Relaxed structures: P63/mmc WB2(0001) on I-42d AgAlSe2(103)

8 cells of WB2(0001) on 1 of AgAlSe2(103), with [11-20] along [010]; the film is strained by +0.7% and −0.6% in the plane and +0.1% along its normal. The learned potential PET-MAD placed the film on the substrate, for up to three pairs of terminations. DFT then relaxed up to 6 Å on each side of the interface, with the rest of the substrate held and the rest of the film rigid, and the same atoms of each slab alone.

The interface (12 Ag, 12 Al, 64 B, 24 Se and 32 W atoms), relaxed in r2SCAN+rVV10:
144
Lattice="5.9761 0 0 -2.9881 10.4845 0 0 0 44.8" pbc="T T F"
Se 0.95 7.962 6.526
Se 1.466 3.709 6.981
Ag 2.786 9.402 7.312
Ag 2.403 6.085 7.634
Al 2.512 2.252 8.344
Se 1.773 0.008 8.396
Al 0.067 8.403 8.628
Ag 0.302 4.455 9.202
Se -1.458 6.587 9.185
Se 4.3 2.586 9.853
Ag -0.078 0.482 10.263
Se 1.474 8.781 10.561
Al 3.028 7.006 11.005
Se 1.683 5.048 11.406
Al 2.988 3.086 11.8
Se 1.494 1.289 12.301
Ag 0 9.605 12.575
Se -1.712 7.623 12.963
Ag 0 5.64 13.35
Se 4.482 3.472 13.624
Al 0 1.675 14.125
Se 1.712 10.178 14.512
Al 2.988 8.195 14.9
Se 1.494 6.399 15.4
Ag 2.988 4.23 15.675
Se 1.276 2.248 16.062
Ag 2.988 0.265 16.45
Se -1.494 8.581 16.724
Al 0 6.785 17.224
Se -1.276 4.803 17.612
Al 0 2.82 17.999
Se 4.482 1.024 18.5
Ag 2.988 9.34 18.774
Se 1.315 7.275 19.219
Ag 3.077 5.253 19.689
Se 1.343 3.248 19.939
Al 2.955 1.566 20.241
Se -1.1 9.912 20.463
Al -0.048 7.883 21.099
Ag 2.597 10.437 21.474
Se -1.6 6.259 21.893
Se 4.315 2.163 22.09
Se 1.254 8.614 23.003
Ag -0.604 4.416 23.666
Al 3.274 7.359 23.828
Al 3.934 0.601 23.868
Se 2.329 4.334 24.12
Se -1.974 10.464 24.076
W 2.431 0.814 26.036
W 5.487 0.827 26.021
W 3.951 3.438 25.972
W 0.85 3.461 25.997
W -0.564 6.102 26.03
W 2.388 6.075 26.017
W 0.976 8.62 25.977
W -1.975 8.694 26.013
B 0.957 1.722 27.528
B 3.939 1.706 27.518
B 2.423 4.325 27.496
B -0.57 4.357 27.518
B 0.932 6.963 27.522
B 3.911 6.956 27.514
B -0.516 9.577 27.507
B 2.445 9.562 27.495
B 3.918 3.445 28.132
B 0.936 3.453 28.15
B -0.569 6.077 28.139
B 0.96 8.692 28.129
B 2.463 0.841 28.165
B 5.422 0.832 28.163
B 2.432 6.073 28.153
B -2.036 8.688 28.156
W 2.431 4.34 29.741
W 2.446 9.578 29.745
W 0.939 1.709 29.766
W 3.934 1.718 29.768
W -0.561 4.333 29.758
W 0.941 6.956 29.768
W 3.916 6.962 29.772
W -0.552 9.585 29.754
B 2.433 0.843 31.356
B 5.421 0.843 31.356
B -0.555 2.588 31.356
B 2.433 2.588 31.356
B 0.939 3.464 31.356
B 3.927 3.464 31.356
B 0.939 5.209 31.356
B 3.927 5.209 31.356
B -0.555 6.085 31.356
B 2.433 6.085 31.356
B -0.555 7.83 31.356
B 2.433 7.83 31.356
B -2.049 8.706 31.356
B 0.939 8.706 31.356
B -2.049 10.451 31.356
B 0.939 10.451 31.356
W 0.939 1.714 32.951
W 3.927 1.714 32.951
W -0.555 4.335 32.951
W 2.433 4.335 32.951
W 0.939 6.956 32.951
W 3.927 6.956 32.951
W -0.555 9.577 32.951
W 2.433 9.577 32.951
B 2.433 0.832 34.511
B 5.421 0.832 34.511
B 0.939 3.453 34.511
B 3.927 3.453 34.511
B -0.555 6.074 34.511
B 2.433 6.074 34.511
B -2.049 8.695 34.511
B 0.939 8.695 34.511
B 0.939 1.714 35.162
B 3.927 1.714 35.162
B -0.555 4.335 35.162
B 2.433 4.335 35.162
B 0.939 6.956 35.162
B 3.927 6.956 35.162
B -0.555 9.577 35.162
B 2.433 9.577 35.162
W 2.436 0.835 36.75
W 5.424 0.835 36.75
W 0.942 3.456 36.75
W 3.93 3.456 36.75
W -0.552 6.077 36.75
W 2.436 6.077 36.75
W -2.046 8.698 36.75
W 0.942 8.698 36.75
B 0.94 1.703 38.329
B 3.928 1.703 38.329
B -0.553 2.579 38.316
B 2.435 2.579 38.316
B -0.554 4.324 38.329
B 2.434 4.324 38.329
B 0.941 5.2 38.316
B 3.929 5.2 38.316
B 0.94 6.945 38.329
B 3.928 6.945 38.329
B -0.553 7.821 38.316
B 2.435 7.821 38.316
B -0.554 9.567 38.329
B 2.434 9.567 38.329
B -2.047 10.442 38.316
B 0.941 10.442 38.316

The slab of I-42d AgAlSe2(103) alone (12 Ag, 12 Al and 24 Se atoms), relaxed in r2SCAN+rVV10:
48
Lattice="5.9761 0 0 -2.9881 10.4845 0 0 0 32" pbc="T T F"
Se 0.95 7.962 6.689
Se 1.466 3.709 7.144
Ag 2.786 9.402 7.476
Ag 2.403 6.085 7.797
Al 2.512 2.252 8.507
Se 1.773 0.008 8.559
Al 0.067 8.403 8.791
Se -1.458 6.587 9.348
Ag 0.302 4.455 9.366
Se 4.3 2.586 10.016
Ag -0.078 0.482 10.427
Se 1.474 8.781 10.724
Al 3.028 7.006 11.168
Se 1.683 5.048 11.569
Al 2.988 3.086 11.963
Se 1.494 1.289 12.464
Ag 0 9.605 12.738
Se -1.712 7.623 13.126
Ag 0 5.64 13.513
Se 4.482 3.472 13.788
Al 0 1.675 14.288
Se 1.712 10.178 14.675
Al 2.988 8.195 15.063
Se 1.494 6.399 15.563
Ag 2.988 4.23 15.838
Se 1.276 2.248 16.225
Ag 2.988 0.265 16.613
Se -1.494 8.581 16.887
Al 0 6.785 17.387
Se -1.276 4.803 17.775
Al 0 2.82 18.162
Se 4.482 1.024 18.663
Ag 2.988 9.34 18.937
Se 1.3 7.344 19.317
Ag 3.044 5.389 19.823
Se 1.499 3.211 20.009
Al 3.014 1.408 20.497
Se -1.303 9.918 20.852
Al 0.067 8.014 21.27
Se -1.269 6.029 21.769
Ag 0.152 3.737 22.274
Se 4.237 1.883 22.476
Al 2.672 6.3 22.873
Se 1.601 8.354 23.05
Ag 0.465 0.069 23.093
Al 2.409 2.335 23.935
Se 1.743 4.621 24.201
Se 1.339 0.931 25.298

The strained slab of P63/mmc WB2(0001) alone (64 B and 32 W atoms), relaxed in r2SCAN+rVV10:
96
Lattice="5.9761 0 0 -2.9881 10.4845 0 0 0 25.6" pbc="T T F"
W 2.39 0.837 6.63
W 5.378 0.837 6.63
W 0.896 3.458 6.63
W 3.884 3.458 6.63
W -0.598 6.079 6.63
W 2.39 6.079 6.63
W -2.092 8.7 6.63
W 0.896 8.7 6.63
B 0.895 1.722 8.121
B 3.883 1.722 8.121
B -0.599 4.343 8.121
B 2.389 4.343 8.121
B 0.895 6.964 8.121
B 3.883 6.964 8.121
B -0.599 9.585 8.121
B 2.389 9.585 8.121
B 2.39 0.843 8.749
B 5.378 0.843 8.749
B 0.896 3.464 8.749
B 3.884 3.464 8.749
B -0.598 6.085 8.749
B 2.39 6.085 8.749
B -2.092 8.706 8.749
B 0.896 8.706 8.749
W 0.896 1.721 10.368
W 3.884 1.721 10.368
W -0.599 4.342 10.368
W 2.39 4.342 10.368
W 0.896 6.963 10.368
W 3.884 6.963 10.368
W -0.598 9.584 10.368
W 2.39 9.584 10.368
B 2.39 0.85 11.965
B 5.378 0.85 11.965
B -0.599 2.595 11.965
B 2.389 2.595 11.965
B 0.895 3.471 11.965
B 3.884 3.471 11.965
B 0.895 5.216 11.965
B 3.884 5.216 11.965
B -0.599 6.092 11.965
B 2.389 6.092 11.965
B -0.599 7.837 11.965
B 2.389 7.837 11.965
B -2.093 8.713 11.965
B 0.895 8.713 11.965
B -2.093 10.458 11.965
B 0.895 10.458 11.965
W 0.895 1.721 13.56
W 3.884 1.721 13.56
W -0.599 4.342 13.56
W 2.389 4.342 13.56
W 0.896 6.963 13.56
W 3.884 6.963 13.56
W -0.599 9.584 13.56
W 2.39 9.584 13.56
B 2.39 0.839 15.12
B 5.378 0.839 15.12
B 0.896 3.46 15.12
B 3.884 3.46 15.12
B -0.598 6.081 15.12
B 2.39 6.081 15.12
B -2.092 8.702 15.12
B 0.896 8.702 15.12
B 0.896 1.721 15.771
B 3.884 1.721 15.771
B -0.598 4.342 15.771
B 2.39 4.342 15.771
B 0.896 6.963 15.771
B 3.884 6.963 15.771
B -0.598 9.584 15.771
B 2.39 9.584 15.771
W 2.393 0.842 17.359
W 5.381 0.842 17.359
W 0.899 3.463 17.359
W 3.887 3.463 17.359
W -0.595 6.085 17.359
W 2.393 6.085 17.359
W -2.089 8.706 17.359
W 0.899 8.706 17.359
B 0.896 1.71 18.938
B 3.884 1.71 18.938
B -0.597 2.586 18.924
B 2.391 2.586 18.924
B -0.598 4.332 18.938
B 2.39 4.332 18.938
B 0.897 5.207 18.924
B 3.886 5.207 18.924
B 0.896 6.953 18.938
B 3.884 6.953 18.938
B -0.597 7.829 18.924
B 2.392 7.829 18.924
B -0.598 9.574 18.938
B 2.39 9.574 18.938
B -2.091 10.45 18.924
B 0.897 10.45 18.924

The interface (12 Ag, 12 Al, 64 B, 24 Se and 32 W atoms), relaxed in r2SCAN+rVV10:
144
Lattice="5.9761 0 0 -2.9881 10.4845 0 0 0 46.08" pbc="T T F"
Se -1.638 8.94 6.903
Se -1.278 5.257 8.021
Al -0.579 7.537 8.269
Ag -2.552 9.796 9.104
Se 4.563 1.524 9.16
Al -0.337 3.574 9.335
Se 1.244 7.983 9.74
Ag 3.106 6.109 9.969
Se 1.685 3.844 10.461
Al 3.024 1.856 10.925
Se -1.323 10.432 11.345
Al 0.02 8.47 11.713
Se -1.493 6.664 12.2
Ag 0.016 4.475 12.414
Se 4.264 2.513 12.885
Ag 0 0.531 13.272
Se 1.494 8.847 13.547
Al 2.988 7.05 14.047
Se 1.712 5.068 14.435
Al 2.988 3.086 14.822
Se 1.494 1.289 15.322
Ag 0 9.605 15.597
Se -1.712 7.623 15.984
Ag 0 5.64 16.372
Se 4.482 3.472 16.646
Al 0 1.675 17.147
Se 1.712 10.178 17.534
Al 2.988 8.195 17.921
Se 1.494 6.399 18.422
Ag 2.988 4.23 18.696
Se 1.276 2.248 19.084
Ag 2.988 0.265 19.471
Se -1.494 8.581 19.746
Al 0.063 6.826 20.326
Se -1.275 4.839 20.606
Al -0.009 2.86 20.979
Se 4.515 1.035 21.455
Ag 2.674 9.091 21.669
Se 1.165 7.149 22.445
Ag 3.221 5.497 22.619
Se 1.539 3.317 22.753
Al 2.818 1.359 23.119
Se -1.144 9.717 23.234
Ag 2.791 9.13 24.616
Ag -0.122 3.789 24.692
Al 0.323 8.338 24.673
Se 4.136 6.3 24.993
Se 4.24 1.244 25.07
W -0.159 2.018 26.919
W 2.654 2.033 26.926
W 4.203 4.582 26.895
W -0.266 7.164 26.915
W 2.636 7.248 26.879
W -1.69 9.887 26.925
W 1.24 9.854 26.868
W 1.279 4.619 26.966
B 1.246 1.086 28.44
B 4.236 1.107 28.39
B -0.246 3.729 28.414
B 2.737 3.727 28.442
B -1.777 6.332 28.393
B 1.234 6.347 28.435
B -0.237 8.949 28.394
B 2.753 8.967 28.39
B 2.732 7.235 29.038
B -1.737 9.836 29.039
B 1.249 9.848 29.035
B -0.254 1.982 29.059
B 2.745 1.982 29.067
B 1.244 4.61 29.073
B 4.228 4.603 29.05
B -0.266 7.223 29.056
W 4.229 1.091 30.634
W -1.753 6.336 30.641
W 2.735 8.963 30.648
W 1.248 1.099 30.671
W -0.255 3.723 30.672
W 2.745 3.714 30.677
W 1.239 6.347 30.673
W -0.239 8.957 30.668
B 2.739 0.225 32.255
B 5.727 0.225 32.255
B -0.249 1.97 32.255
B 2.739 1.97 32.255
B 1.245 2.846 32.255
B 4.233 2.846 32.255
B 1.245 4.591 32.255
B 4.233 4.591 32.255
B -0.249 5.467 32.255
B 2.739 5.467 32.255
B -0.249 7.212 32.255
B 2.739 7.212 32.255
B -1.743 8.088 32.255
B 1.245 8.088 32.255
B -1.743 9.833 32.255
B 1.245 9.833 32.255
W 1.245 1.099 33.85
W 4.233 1.099 33.85
W -0.249 3.72 33.85
W 2.739 3.72 33.85
W -1.743 6.341 33.85
W 1.245 6.341 33.85
W -0.249 8.962 33.85
W 2.739 8.962 33.85
B -0.249 1.981 35.41
B 2.739 1.981 35.41
B 1.245 4.602 35.41
B 4.233 4.602 35.41
B -0.249 7.223 35.41
B 2.739 7.223 35.41
B -1.743 9.844 35.41
B 1.245 9.844 35.41
B 1.245 1.099 36.061
B 4.233 1.099 36.061
B -0.249 3.72 36.061
B 2.739 3.72 36.061
B -1.743 6.341 36.061
B 1.245 6.341 36.061
B -0.249 8.962 36.061
B 2.739 8.962 36.061
W -0.246 1.977 37.649
W 2.742 1.977 37.649
W 1.248 4.598 37.649
W 4.236 4.598 37.649
W -0.246 7.22 37.649
W 2.742 7.22 37.649
W -1.74 9.841 37.649
W 1.248 9.841 37.649
B 2.741 0.233 39.214
B 5.729 0.233 39.214
B 1.246 1.109 39.228
B 4.234 1.109 39.228
B 1.247 2.854 39.214
B 4.235 2.854 39.214
B -0.248 3.73 39.228
B 2.74 3.73 39.228
B -0.247 5.476 39.214
B 2.741 5.476 39.214
B -1.742 6.351 39.228
B 1.246 6.351 39.228
B -1.741 8.097 39.214
B 1.247 8.097 39.214
B -0.248 8.973 39.228
B 2.74 8.973 39.228

The slab of I-42d AgAlSe2(103) alone (12 Ag, 12 Al and 24 Se atoms), relaxed in r2SCAN+rVV10:
48
Lattice="5.9761 0 0 -2.9881 10.4845 0 0 0 32" pbc="T T F"
Se -1.638 8.94 6.695
Se -1.278 5.257 7.812
Al -0.579 7.537 8.06
Ag -2.552 9.796 8.895
Se 4.563 1.524 8.951
Al -0.337 3.574 9.126
Se 1.244 7.983 9.531
Ag 3.106 6.109 9.761
Se 1.685 3.844 10.252
Al 3.024 1.856 10.716
Se -1.323 10.432 11.136
Al 0.02 8.47 11.505
Se -1.493 6.664 11.991
Ag 0.016 4.475 12.205
Se 4.264 2.513 12.676
Ag 0 0.531 13.063
Se 1.494 8.847 13.338
Al 2.988 7.05 13.838
Se 1.712 5.068 14.226
Al 2.988 3.086 14.613
Se 1.494 1.289 15.114
Ag 0 9.605 15.388
Se -1.712 7.623 15.775
Ag 0 5.64 16.163
Se 4.482 3.472 16.437
Al 0 1.675 16.938
Se 1.712 10.178 17.325
Al 2.988 8.195 17.713
Se 1.494 6.399 18.213
Ag 2.988 4.23 18.488
Se 1.276 2.248 18.875
Ag 2.988 0.265 19.262
Se -1.494 8.581 19.537
Al 0.008 6.774 20.026
Se -1.301 4.814 20.43
Al 0.039 2.855 20.831
Se 4.473 1.073 21.282
Ag 2.944 9.38 21.619
Se 1.31 7.276 21.987
Se 1.531 3.275 22.652
Ag 3.31 5.382 22.651
Al 3.069 1.473 23.206
Al -0.484 7.613 23.477
Se -1.188 9.868 23.486
Ag -0.574 3.789 24.196
Ag 5.782 0.451 24.536
Se -1.524 6.164 24.857
Se 3.954 1.917 25.306
